Relaxed structures from a DFT study of Hf(NEtMe)4 adsorbed on Ru(0001), with a full layer of H in fcc hollows

They can include metastable forms and reference structures, such as a clean host or a free molecule. Learned potentials proposed many of the starting structures, and made any amorphous part.

A slab (C12H57HfN4Ru100), relaxed in r2SCAN+rVV10 with the first 50 atoms held:
174
Lattice="13.485 0 0 -6.7425 11.6784 0 0 0 31" pbc="T T F"
Ru 0 1.557 5
Ru 2.697 1.557 5
Ru 5.394 1.557 5
Ru 8.091 1.557 5
Ru 10.788 1.557 5
Ru -1.349 3.893 5
Ru 1.349 3.893 5
Ru 4.045 3.893 5
Ru 6.742 3.893 5
Ru 9.44 3.893 5
Ru -2.697 6.229 5
Ru 0 6.229 5
Ru 2.697 6.229 5
Ru 5.394 6.229 5
Ru 8.091 6.229 5
Ru -4.045 8.564 5
Ru -1.349 8.564 5
Ru 1.349 8.564 5
Ru 4.045 8.564 5
Ru 6.742 8.564 5
Ru -5.394 10.9 5
Ru -2.697 10.9 5
Ru 0 10.9 5
Ru 2.697 10.9 5
Ru 5.394 10.9 5
Ru 1.349 0.779 7.126
Ru 4.045 0.779 7.126
Ru 6.742 0.779 7.126
Ru 9.44 0.779 7.126
Ru 12.136 0.779 7.126
Ru 0 3.114 7.126
Ru 2.697 3.114 7.126
Ru 5.394 3.114 7.126
Ru 8.091 3.114 7.126
Ru 10.788 3.114 7.126
Ru -1.349 5.45 7.126
Ru 1.349 5.45 7.126
Ru 4.045 5.45 7.126
Ru 6.742 5.45 7.126
Ru 9.44 5.45 7.126
Ru -2.697 7.786 7.126
Ru 0 7.786 7.126
Ru 2.697 7.786 7.126
Ru 5.394 7.786 7.126
Ru 8.091 7.786 7.126
Ru -4.045 10.121 7.126
Ru -1.349 10.121 7.126
Ru 1.349 10.121 7.126
Ru 4.045 10.121 7.126
Ru 6.742 10.121 7.126
Ru 0.002 1.555 9.24
Ru 2.7 1.556 9.235
Ru 5.396 1.556 9.232
Ru 8.095 1.555 9.235
Ru 10.79 1.555 9.228
Ru -1.346 3.89 9.234
Ru 1.351 3.891 9.235
Ru 4.048 3.892 9.234
Ru 6.745 3.892 9.235
Ru 9.443 3.891 9.233
Ru -2.694 6.228 9.235
Ru 0.003 6.227 9.233
Ru 2.7 6.228 9.235
Ru 5.396 6.227 9.235
Ru 8.094 6.226 9.232
Ru -4.042 8.562 9.234
Ru -1.346 8.563 9.236
Ru 1.352 8.562 9.236
Ru 4.048 8.564 9.238
Ru 6.745 8.562 9.235
Ru -5.39 10.899 9.236
Ru -2.694 10.899 9.232
Ru 0.003 10.898 9.236
Ru 2.7 10.898 9.236
Ru 5.397 10.899 9.236
Ru 1.35 0.78 11.35
Ru 4.046 0.778 11.347
Ru 6.738 0.782 11.34
Ru 9.445 0.779 11.346
Ru 0 3.117 11.347
Ru 2.699 3.116 11.347
Ru 5.395 3.114 11.346
Ru 8.089 3.116 11.345
Ru 10.789 3.113 11.341
Ru -1.346 5.45 11.345
Ru 4.046 5.45 11.347
Ru 6.744 5.45 11.347
Ru 9.438 5.449 11.345
Ru 1.348 5.451 11.347
Ru -2.696 7.784 11.347
Ru 0 7.785 11.347
Ru 2.698 7.784 11.348
Ru 5.395 7.785 11.349
Ru 8.092 7.783 11.346
Ru -4.042 10.121 11.343
Ru -1.347 10.12 11.347
Ru 6.742 10.12 11.343
Ru 12.135 0.776 11.355
Ru 1.348 10.12 11.351
Ru 4.046 10.123 11.353
H 8.096 0.02 12.348
H 13.467 0.016 12.362
H -1.343 2.333 12.374
H 4.042 2.334 12.382
H 6.742 2.342 12.379
H 9.43 2.331 12.366
H 1.349 2.352 12.373
H -0.003 4.676 12.384
H 2.696 4.672 12.381
H 5.392 4.671 12.38
H 8.093 4.67 12.384
H 10.787 4.668 12.363
H -1.351 7.005 12.382
H 1.347 7.011 12.384
H 4.047 7.006 12.383
H 6.743 7.013 12.383
H 9.438 7.005 12.381
H -5.371 9.327 12.364
H -2.698 9.344 12.38
H -0.02 9.334 12.379
H 2.711 9.339 12.372
H 5.382 9.338 12.379
H -4.035 11.669 12.379
H -1.349 11.675 12.38
H 4.032 11.676 12.399
H 1.391 10.363 14.097
H 7.182 10.363 14.093
H 1.119 0.934 14.174
H 10.763 2.753 14.352
H 8.341 1.184 14.454
H -0.41 2.864 14.593
H -2.73 5.179 14.614
H 6.716 0.567 14.748
H 3.287 8.756 14.661
H 9.18 3.276 14.902
H 5.82 9.793 15.042
C 7.746 0.543 15.11
C 6.664 10.486 15.057
C 1.523 10.801 15.109
C 0.635 1.064 15.161
C 10.233 3.172 15.221
N 12.98 0.179 15.254
H 1.188 3.141 15.286
C 0.291 2.523 15.359
C 10.786 4.564 15.516
N 2.905 10.673 15.511
C 3.256 9.266 15.636
H 0.891 10.178 15.764
H 7.367 10.158 15.84
H 1.402 0.756 15.893
H -1.666 4.515 15.863
Hf 11.092 0.357 16.086
H 7.771 0.973 16.114
H 4.229 9.139 16.119
N 10.332 2.227 16.322
H -0.166 2.695 16.338
H 10.193 5.072 16.278
H 2.522 8.736 16.259
H 8.628 3.011 17.297
C 9.655 2.683 17.522
H 0.01 0.044 17.893
H 10.169 3.524 18.003
N 4.698 11.404 17.98
H 9.597 1.876 18.255
H 2.755 10.676 18.27
C 5.979 11.569 18.652
C 3.67 10.853 18.841
H -0.962 1.993 19.12
H 6.239 10.638 19.181
H 3.988 9.894 19.274
C 12.756 1.058 19.636
H 3.412 11.518 19.677
H 0.26 1.152 20.089
H 12.032 0.928 20.442

A slab (C12H57HfN4Ru100), relaxed in r2SCAN+rVV10 with the first 50 atoms held:
174
Lattice="13.485 0 0 -6.7425 11.6784 0 0 0 31" pbc="T T F"
Ru 0 1.557 5
Ru 2.697 1.557 5
Ru 5.394 1.557 5
Ru 8.091 1.557 5
Ru 10.788 1.557 5
Ru -1.349 3.893 5
Ru 1.349 3.893 5
Ru 4.045 3.893 5
Ru 6.742 3.893 5
Ru 9.44 3.893 5
Ru -2.697 6.229 5
Ru 0 6.229 5
Ru 2.697 6.229 5
Ru 5.394 6.229 5
Ru 8.091 6.229 5
Ru -4.045 8.564 5
Ru -1.349 8.564 5
Ru 1.349 8.564 5
Ru 4.045 8.564 5
Ru 6.742 8.564 5
Ru -5.394 10.9 5
Ru -2.697 10.9 5
Ru 0 10.9 5
Ru 2.697 10.9 5
Ru 5.394 10.9 5
Ru 1.349 0.779 7.126
Ru 4.045 0.779 7.126
Ru 6.742 0.779 7.126
Ru 9.44 0.779 7.126
Ru 12.136 0.779 7.126
Ru 0 3.114 7.126
Ru 2.697 3.114 7.126
Ru 5.394 3.114 7.126
Ru 8.091 3.114 7.126
Ru 10.788 3.114 7.126
Ru -1.349 5.45 7.126
Ru 1.349 5.45 7.126
Ru 4.045 5.45 7.126
Ru 6.742 5.45 7.126
Ru 9.44 5.45 7.126
Ru -2.697 7.786 7.126
Ru 0 7.786 7.126
Ru 2.697 7.786 7.126
Ru 5.394 7.786 7.126
Ru 8.091 7.786 7.126
Ru -4.045 10.121 7.126
Ru -1.349 10.121 7.126
Ru 1.349 10.121 7.126
Ru 4.045 10.121 7.126
Ru 6.742 10.121 7.126
Ru 0.003 1.555 9.235
Ru 2.7 1.555 9.232
Ru 5.396 1.555 9.233
Ru 8.093 1.556 9.232
Ru 10.792 1.556 9.234
Ru -1.346 3.891 9.236
Ru 1.351 3.891 9.236
Ru 4.047 3.891 9.236
Ru 6.745 3.891 9.236
Ru 9.442 3.891 9.235
Ru -2.694 6.227 9.235
Ru 0.004 6.226 9.236
Ru 2.7 6.227 9.239
Ru 5.396 6.227 9.235
Ru 8.094 6.227 9.233
Ru -4.043 8.562 9.236
Ru -1.346 8.562 9.234
Ru 1.35 8.563 9.234
Ru 4.048 8.562 9.233
Ru 6.746 8.563 9.234
Ru -5.392 10.898 9.236
Ru -2.694 10.898 9.235
Ru 0.003 10.898 9.234
Ru 2.699 10.898 9.233
Ru 5.397 10.897 9.236
Ru 1.349 0.778 11.347
Ru 4.046 0.778 11.346
Ru 6.741 0.779 11.343
Ru 9.439 0.781 11.344
Ru 12.139 0.78 11.344
Ru 0 3.112 11.349
Ru 2.698 3.11 11.346
Ru 5.394 3.113 11.347
Ru 8.093 3.113 11.346
Ru 10.788 3.113 11.348
Ru -1.348 5.449 11.347
Ru 4.049 5.449 11.349
Ru 9.44 5.449 11.347
Ru 6.743 5.45 11.347
Ru -2.697 7.785 11.348
Ru 0 7.786 11.345
Ru 5.394 7.786 11.346
Ru 8.09 7.785 11.347
Ru -4.045 10.12 11.348
Ru -1.35 10.121 11.347
Ru 1.351 10.12 11.344
Ru 4.044 10.118 11.346
Ru 6.742 10.12 11.348
Ru 1.346 5.45 11.351
Ru 2.697 7.786 11.353
H 0.006 0 12.378
H 2.695 0.001 12.381
H 8.098 0.005 12.363
H -1.35 2.337 12.384
H 1.348 2.339 12.384
H 4.045 2.339 12.383
H 6.74 2.34 12.377
H 9.439 2.331 12.385
H -2.699 4.673 12.381
H -0.014 4.664 12.381
H 2.698 4.652 12.362
H 5.41 4.661 12.377
H 8.091 4.673 12.38
H -4.047 7.008 12.381
H -1.352 7.005 12.376
H 1.354 7.024 12.369
H 4.043 7.034 12.368
H 6.736 7.008 12.384
H -5.39 9.34 12.38
H -2.696 9.342 12.383
H -0.005 9.343 12.371
H 2.697 9.347 12.383
H 5.383 9.341 12.374
H -1.351 11.676 12.38
H 4.034 11.676 12.354
H 1.545 5.606 14.118
H 3.954 5.656 14.088
H 1.478 10.357 14.346
H 11.891 0.042 14.379
H 7.021 0.81 14.429
H 6.386 9.659 14.406
H 0.176 7.686 14.525
H 3.442 11.653 14.759
H -0.168 10.077 14.883
C 1.529 6.107 15.107
C 3.902 6.118 15.089
H -0.618 6.204 15.066
H 4.815 6.712 15.205
N 2.712 6.925 15.245
C 0.79 10.53 15.193
C 4.434 11.426 15.163
C 0.228 6.869 15.25
C 7.338 0.354 15.369
C 5.918 9.535 15.395
N 4.541 9.99 15.399
H 8.265 0.834 15.69
H 5.984 8.474 15.656
H 1.562 5.278 15.838
H 3.937 5.293 15.817
H 6.568 0.566 16.112
Hf 3.027 8.802 16.1
H 6.538 10.079 16.12
H 11.355 1.66 16.165
H 0.118 7.299 16.248
C 11.414 0.596 16.409
N 1.318 9.846 16.362
H 12.4 0.408 16.839
H 10.661 0.374 17.169
H -0.568 9.574 17.27
C 0.449 9.915 17.517
H 0.364 10.932 17.92
H 2.004 6.988 18.05
N 3.609 8.313 17.976
H 4.11 5.61 18.138
H 5.105 9.75 18.239
H 0.835 9.28 18.316
C 2.854 7.287 18.678
C 4.662 8.908 18.773
C 3.657 6.039 19.034
H 5.469 8.202 19.006
H 3.011 5.287 19.491
H 2.42 7.712 19.599
H 4.455 6.266 19.743
H 4.27 9.286 19.729

A slab (C12H57HfN4Ru100), relaxed in r2SCAN+rVV10 with the first 50 atoms held:
174
Lattice="13.485 0 0 -6.7425 11.6784 0 0 0 31" pbc="T T F"
Ru 0 1.557 5
Ru 2.697 1.557 5
Ru 5.394 1.557 5
Ru 8.091 1.557 5
Ru 10.788 1.557 5
Ru -1.349 3.893 5
Ru 1.349 3.893 5
Ru 4.045 3.893 5
Ru 6.742 3.893 5
Ru 9.44 3.893 5
Ru -2.697 6.229 5
Ru 0 6.229 5
Ru 2.697 6.229 5
Ru 5.394 6.229 5
Ru 8.091 6.229 5
Ru -4.045 8.564 5
Ru -1.349 8.564 5
Ru 1.349 8.564 5
Ru 4.045 8.564 5
Ru 6.742 8.564 5
Ru -5.394 10.9 5
Ru -2.697 10.9 5
Ru 0 10.9 5
Ru 2.697 10.9 5
Ru 5.394 10.9 5
Ru 1.349 0.779 7.126
Ru 4.045 0.779 7.126
Ru 6.742 0.779 7.126
Ru 9.44 0.779 7.126
Ru 12.136 0.779 7.126
Ru 0 3.114 7.126
Ru 2.697 3.114 7.126
Ru 5.394 3.114 7.126
Ru 8.091 3.114 7.126
Ru 10.788 3.114 7.126
Ru -1.349 5.45 7.126
Ru 1.349 5.45 7.126
Ru 4.045 5.45 7.126
Ru 6.742 5.45 7.126
Ru 9.44 5.45 7.126
Ru -2.697 7.786 7.126
Ru 0 7.786 7.126
Ru 2.697 7.786 7.126
Ru 5.394 7.786 7.126
Ru 8.091 7.786 7.126
Ru -4.045 10.121 7.126
Ru -1.349 10.121 7.126
Ru 1.349 10.121 7.126
Ru 4.045 10.121 7.126
Ru 6.742 10.121 7.126
Ru 0.002 1.554 9.241
Ru 2.7 1.556 9.235
Ru 5.396 1.556 9.235
Ru 8.095 1.555 9.237
Ru 10.792 1.554 9.238
Ru -1.345 3.891 9.236
Ru 1.352 3.891 9.234
Ru 4.049 3.891 9.233
Ru 6.745 3.891 9.232
Ru 9.442 3.891 9.234
Ru -2.695 6.227 9.235
Ru 0.004 6.227 9.232
Ru 2.7 6.227 9.234
Ru 5.397 6.226 9.236
Ru 8.093 6.227 9.234
Ru -4.043 8.562 9.234
Ru -1.346 8.562 9.236
Ru 1.351 8.562 9.233
Ru 4.048 8.563 9.236
Ru 6.746 8.564 9.236
Ru -5.391 10.899 9.232
Ru -2.695 10.899 9.235
Ru 0.002 10.898 9.236
Ru 2.699 10.898 9.233
Ru 5.396 10.898 9.231
Ru 1.351 0.776 11.347
Ru 4.047 0.778 11.348
Ru 6.74 0.778 11.346
Ru 0.003 3.115 11.348
Ru 2.7 3.114 11.346
Ru 5.394 3.115 11.346
Ru 8.091 3.115 11.346
Ru 10.787 3.116 11.342
Ru 1.348 5.45 11.347
Ru 4.046 5.449 11.348
Ru 6.743 5.448 11.346
Ru 9.439 5.45 11.346
Ru -1.347 5.45 11.345
Ru -2.696 7.786 11.346
Ru 0 7.785 11.346
Ru 2.697 7.782 11.345
Ru 5.396 7.783 11.34
Ru 8.093 7.786 11.347
Ru -4.047 10.121 11.347
Ru -1.349 10.122 11.347
Ru 1.347 10.122 11.344
Ru 4.043 10.127 11.349
Ru 6.747 10.123 11.346
Ru 9.439 0.776 11.352
Ru 12.134 0.777 11.358
H 0.006 0.001 12.378
H 8.09 0.007 12.375
H 1.362 2.329 12.371
H 4.045 2.337 12.382
H 6.741 2.34 12.377
H 9.425 2.329 12.37
H 12.144 2.321 12.353
H -2.699 4.695 12.371
H -0.004 4.68 12.382
H 2.695 4.67 12.382
H 5.393 4.676 12.383
H 8.093 4.669 12.383
H -1.347 7.008 12.38
H 1.35 7.014 12.384
H 4.025 6.996 12.373
H 6.763 6.993 12.37
H 9.437 7.008 12.381
H -2.699 9.345 12.381
H -0.013 9.334 12.374
H 2.713 9.337 12.366
H 8.083 9.343 12.382
H 5.395 9.38 12.351
H -4.043 11.676 12.382
H -1.348 11.677 12.385
H 4.03 11.666 12.401
H 11.201 3.189 14.118
H 5.689 7.917 14.126
H 0.017 2.643 14.195
H 4.202 8.794 14.312
H 1.134 10.196 14.32
H 0.898 0.287 14.594
H 7.992 1.49 14.579
H 10.002 2.119 14.834
H 2.366 9.05 14.823
C 5.073 8.44 14.878
H 7.765 8.97 14.899
C 10.998 2.536 14.981
N 12.001 1.498 15.101
C -0.163 2.091 15.136
H 6.785 0.354 15.172
C 1.791 9.914 15.157
H 1.919 1.546 15.289
C 0.937 1.074 15.353
H 4.09 6.602 15.445
N 5.804 9.589 15.387
C 7.57 1.047 15.484
N 2.65 10.998 15.575
Hf 4.684 11.272 15.669
C 7.16 9.257 15.772
H -0.123 2.856 15.93
H 10.978 3.192 15.868
C 4.602 7.438 15.928
H 1.141 9.584 15.982
H 7.1 1.84 16.07
C 8.643 0.34 16.307
H 0.845 0.614 16.341
H 7.643 10.107 16.253
H 5.436 7.031 16.502
H 7.191 8.419 16.481
H 3.905 7.909 16.627
H 9.346 1.087 16.7
H 1.433 11.56 17.194
H 11.822 1.914 17.687
N 5.026 11.497 17.674
H 5.375 9.475 18.031
H 2.931 9.798 18.341
C 11.747 1.079 18.386
C 5.009 10.351 18.574
H 10.832 1.225 18.977
H 12.594 1.15 19.084
C 3.628 10.035 19.148
H 5.716 10.53 19.399
H 3.222 10.882 19.705
H 3.674 9.18 19.827

A slab (C12H57HfN4Ru100), relaxed in r2SCAN+rVV10 with the first 50 atoms held:
174
Lattice="13.485 0 0 -6.7425 11.6784 0 0 0 31" pbc="T T F"
Ru 0 1.557 5
Ru 2.697 1.557 5
Ru 5.394 1.557 5
Ru 8.091 1.557 5
Ru 10.788 1.557 5
Ru -1.349 3.893 5
Ru 1.349 3.893 5
Ru 4.045 3.893 5
Ru 6.742 3.893 5
Ru 9.44 3.893 5
Ru -2.697 6.229 5
Ru 0 6.229 5
Ru 2.697 6.229 5
Ru 5.394 6.229 5
Ru 8.091 6.229 5
Ru -4.045 8.564 5
Ru -1.349 8.564 5
Ru 1.349 8.564 5
Ru 4.045 8.564 5
Ru 6.742 8.564 5
Ru -5.394 10.9 5
Ru -2.697 10.9 5
Ru 0 10.9 5
Ru 2.697 10.9 5
Ru 5.394 10.9 5
Ru 1.349 0.779 7.126
Ru 4.045 0.779 7.126
Ru 6.742 0.779 7.126
Ru 9.44 0.779 7.126
Ru 12.136 0.779 7.126
Ru 0 3.114 7.126
Ru 2.697 3.114 7.126
Ru 5.394 3.114 7.126
Ru 8.091 3.114 7.126
Ru 10.788 3.114 7.126
Ru -1.349 5.45 7.126
Ru 1.349 5.45 7.126
Ru 4.045 5.45 7.126
Ru 6.742 5.45 7.126
Ru 9.44 5.45 7.126
Ru -2.697 7.786 7.126
Ru 0 7.786 7.126
Ru 2.697 7.786 7.126
Ru 5.394 7.786 7.126
Ru 8.091 7.786 7.126
Ru -4.045 10.121 7.126
Ru -1.349 10.121 7.126
Ru 1.349 10.121 7.126
Ru 4.045 10.121 7.126
Ru 6.742 10.121 7.126
Ru 0.002 1.556 9.237
Ru 2.7 1.556 9.234
Ru 5.397 1.556 9.234
Ru 8.094 1.556 9.235
Ru 10.791 1.556 9.235
Ru -1.346 3.89 9.237
Ru 1.35 3.89 9.236
Ru 4.048 3.891 9.234
Ru 6.745 3.892 9.235
Ru 9.444 3.89 9.237
Ru -2.694 6.227 9.233
Ru 0.003 6.227 9.234
Ru 2.701 6.227 9.234
Ru 5.396 6.227 9.231
Ru 8.094 6.227 9.234
Ru -4.043 8.562 9.232
Ru -1.346 8.563 9.236
Ru 1.352 8.562 9.234
Ru 4.049 8.563 9.235
Ru 6.745 8.562 9.234
Ru -5.392 10.898 9.235
Ru -2.694 10.898 9.235
Ru 0.003 10.898 9.234
Ru 2.7 10.899 9.234
Ru 5.396 10.901 9.239
Ru 1.351 0.779 11.345
Ru 4.047 0.779 11.347
Ru 6.742 0.778 11.345
Ru 9.44 0.778 11.346
Ru 2.699 3.112 11.345
Ru 5.395 3.114 11.347
Ru 8.09 3.112 11.343
Ru -1.347 5.45 11.342
Ru 1.35 5.452 11.342
Ru 4.048 5.451 11.345
Ru 6.741 5.451 11.345
Ru 9.44 5.453 11.345
Ru -2.696 7.784 11.347
Ru 0.001 7.786 11.346
Ru 2.697 7.785 11.348
Ru 5.394 7.784 11.345
Ru 8.092 7.786 11.347
Ru -4.044 10.12 11.345
Ru -1.348 10.12 11.347
Ru 1.349 10.12 11.346
Ru 4.043 10.122 11.347
Ru 6.744 10.119 11.345
Ru 12.138 0.782 11.356
Ru 0 3.115 11.356
Ru 10.791 3.111 11.356
H 5.394 0.002 12.381
H 10.78 0.001 12.378
H 1.346 2.341 12.38
H 4.043 2.335 12.383
H 6.732 2.33 12.379
H 9.453 2.327 12.373
H -1.346 2.351 12.398
H 0.013 4.663 12.37
H 2.704 4.674 12.364
H 5.396 4.671 12.383
H 8.086 4.692 12.361
H 10.777 4.664 12.371
H -4.044 7.006 12.384
H -1.352 7.022 12.374
H 1.347 7.008 12.382
H 4.044 7.007 12.382
H 6.742 7.008 12.381
H -5.391 9.343 12.383
H -2.698 9.342 12.38
H 0 9.342 12.381
H 2.695 9.343 12.384
H 5.386 9.336 12.368
H -4.028 11.671 12.372
H 1.344 11.675 12.372
H 6.729 11.677 12.358
H 1.2 0.282 14.154
H 8.204 3.247 14.233
H -0.504 5.74 14.334
H 6.213 10.353 14.345
H 8.732 0.874 14.483
H 2.086 3.777 14.578
H 9.463 4.414 14.552
H 4.582 10.917 14.62
H -2.083 5.071 14.686
H 1.722 5.489 14.771
C 8.922 3.576 15.001
C 5.592 10.932 15.045
N 12.819 0.625 15.09
C 0.782 0.687 15.09
C -1.093 5.246 15.12
H 1.133 1.72 15.165
N 9.851 2.496 15.275
C 1.923 4.564 15.317
C 9.186 1.21 15.426
N -0.5 4.005 15.569
H 9.899 0.436 15.74
Hf 11.826 2.33 15.701
H 1.234 0.113 15.913
H 2.848 4.705 15.882
H 7.448 4.855 15.924
H -1.211 5.965 15.946
H 8.401 1.233 16.193
C 8.153 4.075 16.221
C 0.771 4.2 16.248
H 5.229 9.207 16.3
C 5.581 10.236 16.404
H 7.581 3.274 16.694
H 1.027 3.282 16.79
H 6.58 10.205 16.845
H 8.835 4.493 16.964
H 0.659 4.982 17.016
H 4.923 10.763 17.099
H 0.212 1.216 17.744
N 11.735 1.968 17.714
H 9.708 2.323 18
C -0.579 1.515 18.436
C 10.626 2.292 18.593
H 10.891 4.439 18.598
H 12.673 0.636 19.056
H -0.159 2.283 19.1
H 10.499 1.488 19.335
C 10.786 3.626 19.321
H 9.916 3.833 19.949
H -1.816 3.631 19.962

A slab (C12H57HfN4Ru100), relaxed in r2SCAN+rVV10 with the first 50 atoms held:
174
Lattice="13.485 0 0 -6.7425 11.6784 0 0 0 31" pbc="T T F"
Ru 0 1.557 5
Ru 2.697 1.557 5
Ru 5.394 1.557 5
Ru 8.091 1.557 5
Ru 10.788 1.557 5
Ru -1.349 3.893 5
Ru 1.349 3.893 5
Ru 4.045 3.893 5
Ru 6.742 3.893 5
Ru 9.44 3.893 5
Ru -2.697 6.229 5
Ru 0 6.229 5
Ru 2.697 6.229 5
Ru 5.394 6.229 5
Ru 8.091 6.229 5
Ru -4.045 8.564 5
Ru -1.349 8.564 5
Ru 1.349 8.564 5
Ru 4.045 8.564 5
Ru 6.742 8.564 5
Ru -5.394 10.9 5
Ru -2.697 10.9 5
Ru 0 10.9 5
Ru 2.697 10.9 5
Ru 5.394 10.9 5
Ru 1.349 0.779 7.126
Ru 4.045 0.779 7.126
Ru 6.742 0.779 7.126
Ru 9.44 0.779 7.126
Ru 12.136 0.779 7.126
Ru 0 3.114 7.126
Ru 2.697 3.114 7.126
Ru 5.394 3.114 7.126
Ru 8.091 3.114 7.126
Ru 10.788 3.114 7.126
Ru -1.349 5.45 7.126
Ru 1.349 5.45 7.126
Ru 4.045 5.45 7.126
Ru 6.742 5.45 7.126
Ru 9.44 5.45 7.126
Ru -2.697 7.786 7.126
Ru 0 7.786 7.126
Ru 2.697 7.786 7.126
Ru 5.394 7.786 7.126
Ru 8.091 7.786 7.126
Ru -4.045 10.121 7.126
Ru -1.349 10.121 7.126
Ru 1.349 10.121 7.126
Ru 4.045 10.121 7.126
Ru 6.742 10.121 7.126
Ru 0.001 1.556 9.237
Ru 2.699 1.555 9.238
Ru 5.397 1.555 9.237
Ru 8.094 1.555 9.231
Ru 10.791 1.558 9.227
Ru -1.346 3.892 9.237
Ru 1.352 3.891 9.237
Ru 4.048 3.892 9.236
Ru 6.747 3.89 9.238
Ru 9.443 3.891 9.234
Ru -2.694 6.227 9.235
Ru 0.002 6.227 9.236
Ru 2.7 6.228 9.236
Ru 5.395 6.228 9.237
Ru 8.094 6.228 9.236
Ru -4.044 8.563 9.237
Ru -1.345 8.563 9.238
Ru 1.351 8.561 9.235
Ru 4.048 8.563 9.239
Ru 6.746 8.561 9.236
Ru -5.39 10.898 9.234
Ru -2.694 10.897 9.238
Ru 0.002 10.898 9.234
Ru 2.698 10.897 9.228
Ru 5.399 10.897 9.231
Ru 1.353 0.78 11.345
Ru 6.736 0.783 11.341
Ru 9.469 0.763 11.32
Ru 12.111 0.764 11.322
Ru 0.006 3.114 11.345
Ru 2.697 3.113 11.349
Ru 5.394 3.114 11.348
Ru 8.084 3.114 11.34
Ru -1.35 5.451 11.346
Ru 1.351 5.452 11.347
Ru 4.046 5.451 11.348
Ru 6.741 5.451 11.348
Ru 9.442 5.452 11.346
Ru 0.001 7.785 11.349
Ru 2.699 7.779 11.35
Ru 5.392 7.782 11.349
Ru 8.092 7.785 11.349
Ru -4.045 10.121 11.349
Ru -1.348 10.121 11.349
Ru 1.367 10.127 11.347
Ru 4.047 10.149 11.32
Ru 6.727 10.129 11.349
Ru 4.046 0.778 11.35
Ru 10.791 3.091 11.356
Ru -2.697 7.784 11.351
H 2.693 -0.001 12.386
H 1.349 2.329 12.381
H 4.047 2.337 12.386
H 6.744 2.341 12.381
H 9.457 2.295 12.372
H 12.125 2.324 12.379
H 0.001 4.678 12.367
H 2.692 4.671 12.384
H 5.396 4.671 12.385
H 8.09 4.675 12.368
H 10.781 4.656 12.373
H -4.042 7.006 12.387
H -1.351 7.013 12.384
H 1.349 7.008 12.388
H 4.044 7.015 12.39
H 6.742 7.008 12.386
H -2.697 9.34 12.384
H 0.008 9.349 12.377
H 8.082 9.347 12.376
H 2.702 9.355 12.372
H 5.396 9.358 12.372
H -1.345 11.677 12.385
H 1.386 11.676 12.35
H 6.719 11.665 12.367
H 9.923 0.411 13.868
H -0.47 1.124 14.334
H 7.422 1.095 14.272
H 9.075 3.382 14.276
H 0.257 3.456 14.309
H -1.295 5.227 14.409
H 1.712 10.461 14.432
H 5.168 11.114 14.518
H 3.912 9.88 14.554
N 9.953 0.184 14.881
H 7.455 3.53 14.928
H 8.587 4.904 15.003
C 4.253 10.809 15.019
H 1.118 1.243 15.05
C 8.498 3.815 15.113
C 7.473 0.533 15.207
C 0.073 1.519 15.197
C 1.884 11.235 15.189
C -0.092 3.022 15.258
H -0.206 11.66 15.298
C -1.602 4.87 15.401
N -1.472 3.423 15.494
H -2.632 5.185 15.571
H 7.544 1.241 16.034
Hf 10.551 2.145 16.018
H 0.551 3.451 16.044
H -0.273 1.022 16.111
H -0.964 5.366 16.145
H 4.449 10.634 16.079
H 1.99 10.727 16.151
N 9.013 3.348 16.392
H 6.33 3.574 17.011
H 8.355 5.056 17.388
C 8.4 3.969 17.55
H 9.27 0.488 17.732
N 11.096 1.489 17.831
C 7.001 3.448 17.862
H -0.489 2.31 18.083
H 7.031 2.386 18.116
C 10.122 0.579 18.425
H 9.055 3.807 18.41
H 3.809 11.246 18.509
C 12.282 1.698 18.633
H 6.571 3.988 18.708
H 12.767 0.744 18.885
H 12.061 2.215 19.574
H 9.154 2.008 19.738
C 9.58 1.005 19.785
H 8.8 0.315 20.111
H 10.363 1 20.544

The free adsorbate (C12H32HfN4), relaxed in r2SCAN+rVV10:
49
C12H32HfN4
Hf 0.021 -0.181 -0.039
C 1.694 -2.882 2.687
C 0.316 -2.336 2.319
N 0.333 -0.987 1.793
C 0.676 0.029 2.772
H 2.347 -2.885 1.812
H 2.171 -2.286 3.467
H 1.614 -3.906 3.059
H -0.338 -2.382 3.205
H -0.13 -2.989 1.563
H -0.018 0.023 3.627
H 1.696 -0.072 3.166
H 0.617 1.03 2.321
C -2.007 3.146 -1.378
C -2.046 1.626 -1.245
N -1.555 1.118 0.025
C -2.423 1.425 1.14
H -0.994 3.521 -1.223
H -2.658 3.623 -0.644
H -2.344 3.456 -2.37
H -3.08 1.278 -1.418
H -1.447 1.183 -2.055
H -2.474 2.5 1.36
H -2.068 0.924 2.043
H -3.453 1.082 0.954
C 1.974 3.28 -0.731
C 1.723 1.967 -1.47
N 1.718 0.792 -0.615
C 3.037 0.43 -0.134
H 2.957 3.293 -0.258
H 1.22 3.422 0.046
H 1.927 4.128 -1.418
H 0.755 2.034 -1.981
H 2.476 1.845 -2.264
H 2.981 -0.475 0.476
H 3.499 1.21 0.486
H 3.725 0.227 -0.969
C -2.564 -2.122 -0.479
C -1.492 -2.507 -1.484
N -0.29 -1.701 -1.375
C 0.692 -2.113 -2.362
H -3.416 -2.8 -0.552
H -2.923 -1.105 -0.65
H -2.185 -2.176 0.547
H -1.907 -2.432 -2.503
H -1.232 -3.57 -1.347
H 0.309 -1.999 -3.388
H 0.969 -3.17 -2.238
H 1.6 -1.513 -2.277
